Relaxed surfaces of Sc2FeAlO6 (P-6m2)

Miller indices refer to the conventional cell with roughly a = 3.3 Å, c = 11.7 Å. A slab's termination, or an adsorbate's site, needn't be the most stable one. Unless it was free, the lattice is the bulk crystal's, which may come from another functional.

A (10-10) slab (16 Al, 16 Fe, 96 O and 32 Sc atoms), relaxed in r2SCAN+U with the first 56 atoms held:
160
Lattice="6.5375 0 0 3.2688 23.3916 0 0 0 25.281" pbc="T T F"
O 3.25 0 11.223
O 6.518 0 11.223
Sc 3.267 3.011 11.224
Sc 6.536 3.011 11.224
O 3.269 5.848 11.225
O 6.538 5.848 11.225
Sc 3.271 8.685 11.224
Sc 6.539 8.685 11.224
O 3.288 11.696 11.223
O 6.557 11.696 11.223
Sc 3.271 14.706 11.224
Sc 6.539 14.706 11.224
O 3.269 17.544 11.225
O 6.538 17.544 11.225
Sc 3.267 20.381 11.224
Sc 6.536 20.381 11.224
O 1.634 4 12.169
O 4.903 4 12.169
Al 1.634 5.848 12.169
Al 4.903 5.848 12.169
O 1.634 7.696 12.169
O 4.903 7.696 12.169
O 4.903 15.695 12.169
O 8.172 15.695 12.169
Al 4.903 17.544 12.169
Al 8.172 17.544 12.169
O 4.903 19.392 12.169
O 8.172 19.392 12.169
Fe 0 0 13.123
Fe 3.268 0 13.123
O 3.274 2.009 13.112
O 6.543 2.009 13.112
O 3.264 9.686 13.112
O 6.532 9.686 13.112
Fe 3.269 11.696 13.123
Fe 6.538 11.696 13.123
O 3.264 13.705 13.112
O 6.532 13.705 13.112
O 3.274 21.382 13.112
O 6.543 21.382 13.112
O 1.653 0 14.054
O 4.922 0 14.054
Sc 1.636 3.011 14.055
Sc 4.905 3.011 14.055
O 1.634 5.848 14.056
O 4.903 5.848 14.056
Sc 1.632 8.685 14.055
Sc 4.901 8.685 14.055
O 4.884 11.696 14.054
O 8.153 11.696 14.054
Sc 4.901 14.706 14.055
Sc 8.17 14.706 14.055
O 4.903 17.544 14.056
O 8.172 17.544 14.056
Sc 4.905 20.381 14.055
Sc 8.174 20.381 14.055
O 6.464 1.843 7.433
O 3.36 1.85 7.427
O 6.446 9.846 7.427
O 3.342 9.853 7.433
O 3.149 13.633 7.433
O 6.639 13.626 7.435
O 3.389 21.454 7.433
O 6.436 21.461 7.435
Fe 3.25 11.747 7.526
Fe 6.553 11.738 7.525
Fe 3.288 23.34 7.526
Fe 6.522 23.349 7.525
Sc 4.906 2.986 8.425
Sc 4.9 8.71 8.425
Sc 8.17 14.92 8.436
Sc 4.906 20.168 8.436
O 1.658 0.192 8.471
Sc 1.639 2.657 8.47
Sc 1.629 9.038 8.47
O 1.611 11.504 8.471
O 4.88 11.958 8.45
Sc 4.899 14.291 8.474
Sc 8.176 20.796 8.474
O 8.195 23.13 8.45
O 1.634 5.848 8.592
O 4.903 5.848 8.63
O 8.172 17.178 8.615
O 4.903 17.909 8.615
O 3.229 3.854 9.29
O 6.578 3.854 9.291
Al 3.238 5.848 9.298
Al 6.568 5.848 9.298
O 3.228 7.842 9.291
O 6.577 7.842 9.29
O 3.453 15.608 9.295
O 6.353 15.608 9.295
Al 3.269 17.544 9.314
Al 6.538 17.544 9.315
O 3.084 19.479 9.295
O 6.722 19.48 9.295
O 4.898 1.991 10.248
O 4.908 9.705 10.248
O 8.176 13.766 10.22
O 4.899 21.321 10.22
Fe 4.901 0.038 10.341
Fe 4.906 11.658 10.341
Fe 8.174 11.766 10.343
Fe 4.901 23.321 10.343
O 1.629 1.956 10.375
O 1.64 9.74 10.375
O 4.909 13.641 10.411
O 8.166 21.446 10.411
O 3.27 4.039 14.867
Al 6.538 5.811 14.878
Al 3.268 5.884 14.878
O 6.536 7.656 14.867
O 3.267 15.737 14.926
Al 3.269 17.544 14.869
Al 6.538 17.544 14.894
O 3.27 19.351 14.926
O 6.538 3.968 15.049
O 3.268 7.728 15.049
O 6.537 15.644 15.004
O 6.539 19.443 15.004
O 1.777 2.088 15.995
O 4.761 2.087 15.994
O 1.492 9.608 15.995
O 5.046 9.609 15.994
O 4.77 13.777 16.001
O 8.304 13.776 15.999
O 4.771 21.311 15.999
O 8.305 21.31 16.001
Fe 1.637 0.01 16.092
Fe 4.896 0.011 16.092
Fe 4.911 11.685 16.092
Fe 8.169 11.686 16.092
O 3.269 5.674 16.694
O 6.538 6.022 16.694
O 3.269 17.544 16.716
O 6.538 17.544 16.668
Sc 3.269 3.365 16.803
Sc 6.537 8.331 16.803
Sc 6.537 14.561 16.846
Sc 3.269 15.007 16.837
Sc 3.269 20.08 16.837
Sc 6.538 20.527 16.846
O 6.538 0.43 16.936
Sc 6.538 2.823 16.872
Sc 3.268 8.872 16.872
O 3.268 11.266 16.936
O 6.537 12.104 16.936
O 6.538 22.983 16.936
Al 1.634 5.848 17.505
Al 4.903 5.848 17.505
Al 4.961 17.544 17.505
Al 8.114 17.543 17.505
O 1.542 4.109 17.806
O 4.996 4.109 17.806
O 1.727 7.587 17.806
O 4.81 7.587 17.806
O 4.945 15.802 17.821
O 8.129 15.801 17.821
O 4.946 19.286 17.821
O 8.13 19.286 17.821

A (0001) slab (4 Al, 4 Fe, 24 O and 8 Sc atoms), relaxed in r2SCAN+U with the first 16 atoms held:
40
Lattice="5.6623 0 0 0 6.5375 0 0 0 24.5864" pbc="T T F"
Sc 2.83 1.636 10.461
Sc 5.661 3.267 10.461
Sc 2.83 4.905 10.461
Sc 5.661 6.536 10.461
O 3.774 0 11.45
O 0.943 1.634 11.45
O 3.774 3.269 11.45
O 0.943 4.903 11.45
Al 3.774 0 13.298
O 5.661 0 13.298
Al 0.943 1.634 13.298
O 2.83 1.634 13.298
Al 3.774 3.269 13.298
O 5.661 3.269 13.298
Al 0.943 4.903 13.298
O 2.83 4.903 13.298
O 0.111 0.039 6.971
O 0.103 3.245 6.984
O 2.824 1.642 7.065
O 2.774 4.897 7.062
Fe 4.774 1.682 7.435
Fe 4.753 4.981 7.406
Fe 1.903 3.256 7.46
Fe 1.918 6.532 7.458
O 1.889 0.003 9.377
O 4.714 1.633 9.404
O 1.888 3.262 9.379
O 4.712 4.902 9.429
O 3.74 0 15.11
O 0.944 1.616 15.133
O 3.781 3.269 15.101
O 0.943 4.921 15.134
Sc 5.534 0 16.237
Sc 2.88 1.681 16.154
Sc 2.88 4.856 16.154
Sc 5.621 3.269 16.299
O 1.867 0 17.057
O 4.674 1.634 17.075
O 1.894 3.269 17.053
O 4.675 4.903 17.075

A (10-11) slab (8 Al, 8 Fe, 48 O and 16 Sc atoms), relaxed in r2SCAN+U with the first 34 atoms held:
80
Lattice="6.5375 0 0 1.6344 12.0336 0 0 0 25.9066" pbc="T T F"
Fe 1.634 11.587 11.339
Fe 4.903 11.587 11.339
O 1.634 3.666 11.352
O 4.903 3.666 11.352
Sc 3.271 8.442 11.537
Sc 6.539 8.442 11.537
O 3.274 1.509 11.801
O 6.543 1.509 11.801
Al 1.634 5.462 11.787
Al 4.903 5.462 11.787
O 1.634 7.258 12.222
O 4.903 7.258 12.222
O 3.288 11.368 12.243
O 6.557 11.368 12.243
Sc 1.636 2.26 12.953
Sc 4.905 2.26 12.953
O 1.634 5.018 13.621
O 4.903 5.018 13.621
O 3.264 8.971 13.607
O 6.532 8.971 13.607
O 3.269 2.999 14.104
O 6.537 2.999 14.104
Fe 3.269 10.921 14.091
Fe 6.538 10.921 14.091
Sc 1.632 7.776 14.288
Sc 4.901 7.776 14.288
Al 3.269 4.796 14.539
Al 6.538 4.796 14.539
O 1.629 0.843 14.553
O 4.898 0.843 14.553
O 3.269 6.592 14.974
O 6.538 6.592 14.974
O 1.615 10.702 14.995
O 4.884 10.702 14.995
Sc 4.909 4.121 7.847
O 6.617 10.392 7.984
O 3.153 10.369 8.066
O 4.919 6.142 8.257
Fe 4.912 0.151 8.529
O 1.635 6.694 8.471
Fe 1.588 0.109 8.661
O 4.869 2.136 8.695
O 3.221 4.373 8.72
O 6.578 4.331 8.772
Sc 1.638 8.926 8.791
Sc 4.911 9.493 8.939
O 1.708 1.912 9.107
Al 3.262 6.217 9.091
Al 6.557 6.204 9.108
O 4.921 11.776 9.433
O 6.435 0.106 9.543
O 3.455 8.068 9.455
O 6.363 8.082 9.452
Sc 6.604 2.784 10.095
Sc 3.206 2.952 10.161
O 1.643 9.62 10.773
O 3.267 5.759 10.928
O 6.541 5.794 10.939
O 4.908 9.678 10.971
Sc 3.332 1.514 15.73
Sc 6.458 1.627 15.765
O 6.592 4.306 16.256
O 3.222 4.496 16.324
O 1.755 8.2 16.396
O 4.772 8.201 16.402
O 4.85 2.505 16.812
Fe 4.92 10.143 16.949
Fe 1.607 10.16 16.94
Al 4.933 4.232 16.999
Sc 3.252 6.816 16.961
Al 1.61 4.198 17.13
Sc 6.536 7.258 17.056
O 3.272 0.102 17.193
O 6.537 0.136 17.167
O 1.652 2.402 17.253
O 4.976 5.836 17.724
O 6.536 9.551 17.708
O 1.563 5.843 17.806
O 3.255 10.28 17.95
Sc 1.63 0.359 18.113

A (10-13) slab (12 Al, 12 Fe, 72 O and 24 Sc atoms, net moment 2 μB), relaxed in r2SCAN+U with the first 52 atoms held:
120
Lattice="6.5375 0 0 1.6344 14.4544 0 0 0 29.0509" pbc="T T F"
O 1.629 2.181 12.032
O 4.898 2.181 12.032
O 1.639 11.72 11.961
O 4.908 11.72 11.961
Sc 3.271 10.356 12.136
Sc 6.539 10.356 12.136
O 1.634 9 12.319
O 4.903 9 12.319
O 3.269 4.346 12.438
O 6.537 4.346 12.438
O 1.634 6.396 12.76
O 4.903 6.396 12.76
Fe 1.634 13.339 13.151
Fe 4.903 13.339 13.151
Sc 3.267 2.437 13.383
Sc 6.536 2.437 13.383
Al 3.269 5.841 13.524
Al 6.538 5.841 13.524
O 3.288 12.793 13.904
O 6.557 12.793 13.904
O 3.274 0.517 14.322
O 6.543 0.517 14.322
O 3.264 10.056 14.252
O 6.532 10.056 14.252
Sc 1.632 8.692 14.427
Sc 4.901 8.692 14.427
O 3.269 7.337 14.61
O 6.538 7.337 14.61
O 1.634 2.682 14.728
O 4.903 2.682 14.728
O 3.269 4.732 15.051
O 6.538 4.732 15.051
Fe 3.269 11.676 15.441
Fe 6.538 11.676 15.441
Sc 1.636 0.773 15.674
Sc 4.905 0.773 15.674
Al 1.634 4.178 15.814
Al 4.903 4.178 15.814
O 1.615 11.129 16.194
O 4.884 11.129 16.194
O 1.639 8.393 16.543
O 4.908 8.393 16.543
O 3.264 13.308 16.613
O 6.532 13.308 16.613
Sc 3.271 7.028 16.717
Sc 6.539 7.028 16.717
O 1.634 5.673 16.9
O 4.903 5.673 16.9
O 3.269 1.019 17.019
O 6.537 1.019 17.019
O 1.634 3.069 17.342
O 4.903 3.069 17.342
O 1.695 5.042 7.694
O 5.232 4.334 7.845
Fe 6.163 2.772 8.47
O 1.63 8.932 8.532
O 4.905 8.914 8.53
Sc 3.36 5.26 8.654
Fe 3.022 2.099 8.823
Sc 6.721 5.584 8.783
O 1.224 1.644 8.951
O 4.841 1.578 9.031
Al 3.267 9.156 9.155
Al 6.537 9.153 9.158
O 3.235 13.386 9.633
O 6.507 13.357 9.657
O 3.247 3.681 9.87
O 6.593 3.849 9.947
O 6.529 10.727 10.008
O 3.264 10.756 9.979
Sc 1.612 12.233 10.005
Sc 4.868 12.254 10.022
O 1.751 5.956 10.142
O 4.86 5.966 10.066
O 6.551 7.924 10.533
O 3.276 8.044 10.596
Fe 1.528 0.612 10.65
Fe 4.85 0.578 10.704
Sc 1.653 4.175 11.194
Sc 4.909 4.193 11.176
Al 1.663 7.466 11.207
Al 4.895 7.46 11.184
O 4.814 14.394 11.504
O 8.106 14.399 11.524
Fe 1.636 9.978 17.773
Fe 4.904 10.007 17.805
Sc 1.632 13.577 17.934
Al 3.271 2.573 18.007
Al 6.536 2.579 18.005
Sc 4.901 13.568 17.98
O 3.28 9.611 18.724
O 6.559 9.614 18.725
O 1.647 11.72 18.711
O 4.914 11.715 18.803
O 3.258 6.729 18.875
O 6.547 6.731 18.875
O 3.275 4.018 19.116
O 6.531 4.027 19.11
Sc 1.635 5.354 19.118
Sc 4.903 5.378 19.14
O 3.271 1.482 19.484
O 6.54 1.506 19.49
O 3.262 13.828 19.479
O 6.552 13.827 19.478
Fe 3.262 8.193 20.127
Fe 6.536 8.194 20.128
Al 1.633 1.008 20.169
Al 4.909 1.008 20.169
Sc 3.149 11.8 20.189
Sc 6.675 11.796 20.185
O 4.901 8.248 20.861
O 1.633 8.364 20.863
Sc 3.269 3.528 21.135
Sc 6.538 3.523 21.127
O 1.634 4.782 21.069
O 4.905 4.781 21.078
O 4.913 11.569 21.166
O 1.642 11.858 21.34
O 1.639 2.135 21.473
O 4.902 2.134 21.472
